Relaxed structures from a DFT study of these cases:
- Hf in place of one Sc atom 0.2 Å below the Al/Sc-terminated Al3Sc(111) surface
- Hf in place of one Sc atom 2.6 Å below the Al/Sc-terminated Al3Sc(111) surface
- Hf in place of one Sc atom 4.9 Å below the Al/Sc-terminated Al3Sc(111) surface

They can include metastable forms, forms that only their symmetry keeps from distorting, and reference structures, such as a clean host or a free molecule. Many lattices were held, and may come from another functional. Learned potentials proposed many of the starting structures, and made any amorphous part.

A slab (54 Al, 1 Hf and 17 Sc atoms), relaxed in rev-vdW-DF2 with the first 24 atoms held:
72
Lattice="10.0212 0 0 -5.0106 8.6786 0 0 0 25.3" pbc="T T F"
Sc 3.34 0 5.5
Al 8.351 0 5.5
Al 0.835 1.446 5.5
Al 5.846 1.446 5.5
Sc -1.67 2.893 5.5
Al 3.34 2.893 5.5
Al 0.835 4.339 5.5
Al 5.846 4.339 5.5
Al -1.67 5.786 5.5
Sc 3.34 5.786 5.5
Al -4.176 7.232 5.5
Al 0.835 7.232 5.5
Al 1.67 0 7.862
Sc 6.681 0 7.862
Al -0.835 1.446 7.862
Al 4.176 1.446 7.862
Sc 1.67 2.893 7.862
Al 6.681 2.893 7.862
Al -0.835 4.339 7.862
Al 4.175 4.339 7.862
Sc -3.34 5.786 7.862
Al 1.67 5.786 7.862
Al -0.835 7.232 7.862
Al 4.175 7.232 7.862
Sc 0 0.001 10.233
Al 7.517 1.446 10.238
Al 2.501 1.451 10.242
Al 0.006 2.892 10.244
Sc 5.01 2.893 10.23
Al -2.508 4.345 10.241
Al 2.505 4.34 10.238
Sc 0.001 5.786 10.233
Al 5.016 5.786 10.242
Al -2.506 7.231 10.24
Al 2.502 7.237 10.244
Al 0.006 8.677 10.242
Sc 3.342 0.003 12.623
Al 0.825 1.438 12.616
Al 5.849 1.439 12.599
Al 3.332 2.892 12.599
Sc 8.349 2.893 12.621
Al 0.829 4.338 12.608
Al 5.843 4.336 12.604
Al -1.671 5.787 12.607
Sc 3.34 5.784 12.621
Al -4.175 7.234 12.608
Al 0.832 7.22 12.616
Al 3.341 8.674 12.609
Sc 6.68 0.001 14.955
Al 4.158 1.417 14.995
Al -0.843 1.469 15.017
Sc 1.671 2.893 14.955
Al 6.716 2.889 14.991
Al -0.844 4.317 15.026
Al 4.154 4.369 14.991
Al 1.693 5.79 15.018
Sc 6.677 5.78 14.957
Al -0.852 7.249 15.017
Al 4.16 7.214 15.026
Al -3.318 8.673 15.017
Hf 5.012 2.897 17.186
Sc 0.001 0.003 17.299
Sc 0.001 5.788 17.299
Al 4.993 0.021 17.524
Al 2.531 1.442 17.525
Al -0.018 2.894 17.502
Al 7.507 4.316 17.521
Al 4.993 5.767 17.522
Al 2.515 7.218 17.502
Al -2.494 7.253 17.527
Al 7.51 1.475 17.556
Al 2.532 4.349 17.555

A slab (54 Al, 1 Hf and 17 Sc atoms), relaxed in rev-vdW-DF2 with the first 24 atoms held:
72
Lattice="10.0212 0 0 -5.0106 8.6786 0 0 0 25.3" pbc="T T F"
Sc 3.34 0 5.5
Al 8.351 0 5.5
Al 0.835 1.446 5.5
Al 5.846 1.446 5.5
Sc -1.67 2.893 5.5
Al 3.34 2.893 5.5
Al 0.835 4.339 5.5
Al 5.846 4.339 5.5
Al -1.67 5.786 5.5
Sc 3.34 5.786 5.5
Al -4.176 7.232 5.5
Al 0.835 7.232 5.5
Al 1.67 0 7.862
Sc 6.681 0 7.862
Al -0.835 1.446 7.862
Al 4.176 1.446 7.862
Sc 1.67 2.893 7.862
Al 6.681 2.893 7.862
Al -0.835 4.339 7.862
Al 4.175 4.339 7.862
Sc -3.34 5.786 7.862
Al 1.67 5.786 7.862
Al -0.835 7.232 7.862
Al 4.175 7.232 7.862
Sc 0 0 10.241
Al 5.017 0.001 10.24
Al 7.517 1.447 10.237
Al 2.503 1.452 10.24
Al 0.007 2.892 10.241
Sc 5.012 2.896 10.24
Al -2.51 4.348 10.239
Al 2.506 4.34 10.237
Sc 0 5.786 10.241
Al 5.021 5.786 10.239
Al -2.506 7.232 10.233
Al 2.501 7.238 10.241
Al 8.351 0.001 12.61
Al 0.829 1.44 12.616
Al 5.845 1.446 12.61
Sc -1.67 2.894 12.616
Al 3.339 2.893 12.61
Al 0.835 4.34 12.61
Al 5.841 4.332 12.605
Al -1.671 5.785 12.6
Sc 3.341 5.787 12.615
Al 0.832 7.224 12.616
Al 5.845 7.231 12.599
Sc -1.671 8.678 12.614
Sc 1.665 2.895 14.944
Hf 6.679 5.785 14.905
Sc 1.674 8.676 14.944
Al 4.163 1.427 15.024
Al -0.849 1.47 15.016
Al 6.712 2.896 15.019
Al -0.855 4.321 15.021
Al 4.161 4.368 15.018
Al 1.697 5.786 15.015
Al 4.169 7.207 15.021
Al -0.855 7.258 15.015
Al -3.309 8.675 15.015
Sc 0.004 0.005 17.291
Sc 5.016 2.903 17.298
Sc 0.002 5.792 17.291
Al 4.987 0.005 17.48
Al 2.521 1.429 17.48
Al 7.533 1.473 17.526
Al -0.024 2.901 17.481
Al -2.506 4.355 17.49
Al 2.519 4.367 17.525
Al 5.022 5.793 17.488
Al -2.507 7.229 17.522
Al 2.524 7.216 17.482

A slab (54 Al, 1 Hf and 17 Sc atoms), relaxed in rev-vdW-DF2 with the first 24 atoms held:
72
Lattice="10.0212 0 0 -5.0106 8.6786 0 0 0 25.3" pbc="T T F"
Sc 3.34 0 5.5
Al 8.351 0 5.5
Al 0.835 1.446 5.5
Al 5.846 1.446 5.5
Sc -1.67 2.893 5.5
Al 3.34 2.893 5.5
Al 0.835 4.339 5.5
Al 5.846 4.339 5.5
Al -1.67 5.786 5.5
Sc 3.34 5.786 5.5
Al -4.176 7.232 5.5
Al 0.835 7.232 5.5
Al 1.67 0 7.862
Sc 6.681 0 7.862
Al -0.835 1.446 7.862
Al 4.176 1.446 7.862
Sc 1.67 2.893 7.862
Al 6.681 2.893 7.862
Al -0.835 4.339 7.862
Al 4.175 4.339 7.862
Sc -3.34 5.786 7.862
Al 1.67 5.786 7.862
Al -0.835 7.232 7.862
Al 4.175 7.232 7.862
Sc 0 0.001 10.235
Al 5.02 0.001 10.24
Al 7.517 1.446 10.237
Al 2.502 1.455 10.24
Al 0.011 2.895 10.242
Sc 5.012 2.895 10.233
Al 2.505 4.341 10.237
Al 7.51 4.347 10.241
Sc 0.001 5.786 10.235
Al 5.021 5.785 10.242
Al -2.504 7.234 10.234
Al 2.502 7.243 10.242
Hf 3.342 0.003 12.614
Al 8.348 0.001 12.605
Al 0.829 1.438 12.613
Al 5.848 1.451 12.604
Sc -1.668 2.896 12.613
Al 3.343 2.897 12.604
Al 0.838 4.337 12.605
Al 5.841 4.331 12.612
Al -1.668 5.785 12.601
Sc 3.342 5.789 12.613
Al -4.177 7.234 12.602
Al 0.831 7.222 12.613
Sc 6.68 0.002 14.943
Sc 1.672 2.894 14.943
Sc -3.338 5.789 14.944
Al 1.697 0.001 15.012
Al 4.165 1.429 15.014
Al -0.849 1.47 15.008
Al 6.71 2.895 15.007
Al -0.843 4.319 15.014
Al 4.163 4.366 15.008
Al 1.697 5.785 15.008
Al 4.162 7.216 15.014
Al -0.848 7.256 15.012
Sc 0.006 0.006 17.28
Sc 5.012 2.895 17.279
Sc 0.003 5.793 17.28
Al 4.992 0.004 17.484
Al 2.519 1.431 17.485
Al 7.53 1.468 17.527
Al -0.015 2.899 17.486
Al -2.491 4.325 17.485
Al 2.517 4.362 17.526
Al 4.993 5.791 17.484
Al 2.519 7.221 17.486
Al -2.49 7.259 17.525
